Relaxed crystal structures

CsSc2F7 (Cmmm), relaxed in r2SCAN+rVV10:
{"group": "Cmmm", "cell": {"a": 6.491, "b": 11.024, "c": 4.104}, "sites": [["Cs", "2a", 0, 0, 0], ["Sc", "4j", 0, 0.3098, 0.5], ["F", "2c", 0.5, 0, 0.5], ["F", "4i", 0, 0.3045, 0], ["F", "8q", 0.1901, 0.1509, 0.5]]}

CsSc2Cl7 (P21/m), relaxed in r2SCAN+rVV10:
{"group": "P2_1/m", "cell": {"a": 6.296, "b": 11.974, "c": 7.33, "beta": 90.26}, "sites": [["Cs", "2e", 0.0536, 0.25, 0.3614], ["Sc", "4f", 0.4054, 0.1095, 0.8499], ["Cl", "2e", 0.1023, 0.25, 0.8633], ["Cl", "2e", 0.555, 0.25, 0.085], ["Cl", "2e", 0.5621, 0.25, 0.6304], ["Cl", "4f", 0.2436, 0.0035, 0.6208], ["Cl", "4f", 0.262, 0.499, 0.1135]]}

Ba2ScCl7 (P21), relaxed in r2SCAN+rVV10:
{"group": "P2_1", "cell": {"a": 6.849, "b": 13.428, "c": 12.022, "beta": 95.34}, "sites": [["Ba", "2a", 0.1986, 0, 0.2704], ["Ba", "2a", 0.2273, 0.7687, 0.885], ["Ba", "2a", 0.251, 0.4158, 0.3794], ["Ba", "2a", 0.2658, 0.1763, 0.7529], ["Sc", "2a", 0.2854, 0.7092, 0.458], ["Sc", "2a", 0.3113, 0.4745, 0.9522], ["Cl", "2a", 0.0096, 0.8308, 0.4131], ["Cl", "2a", 0.0229, 0.5771, 0.9779], ["Cl", "2a", 0.0393, 0.5862, 0.4984], ["Cl", "2a", 0.0689, 0.3368, 0.8973], ["Cl", "2a", 0.1241, 0.9661, 0.7685], ["Cl", "2a", 0.1325, 0.2184, 0.2725], ["Cl", "2a", 0.2533, 0.6484, 0.2607], ["Cl", "2a", 0.2923, 0.5404, 0.7586], ["Cl", "2a", 0.3684, 0.7774, 0.6421], ["Cl", "2a", 0.3811, 0.4037, 0.1377], ["Cl", "2a", 0.4258, 0.8623, 0.1084], ["Cl", "2a", 0.4452, 0.0822, 0.5173], ["Cl", "2a", 0.4625, 0.1172, 0.9978], ["Cl", "2a", 0.4861, 0.3386, 0.6079]]}

Sr2ScF7 (P21/c), relaxed in r2SCAN+rVV10:
{"group": "P2_1/c", "cell": {"a": 5.377, "b": 12.145, "c": 8.202, "beta": 90.53}, "sites": [["Sr", "4e", 0.2377, 0.0622, 0.3245], ["Sr", "4e", 0.2375, 0.7206, 0.4461], ["Sc", "4e", 0.2796, 0.1254, 0.7863], ["F", "4e", 0.0155, 0.246, 0.3058], ["F", "4e", 0.0164, 0.1046, 0.592], ["F", "4e", 0.2056, 0.5391, 0.2885], ["F", "4e", 0.2102, 0.1388, 0.0296], ["F", "4e", 0.377, 0.5733, 0.627], ["F", "4e", 0.4922, 0.2312, 0.298], ["F", "4e", 0.4926, 0.105, 0.5766]]}
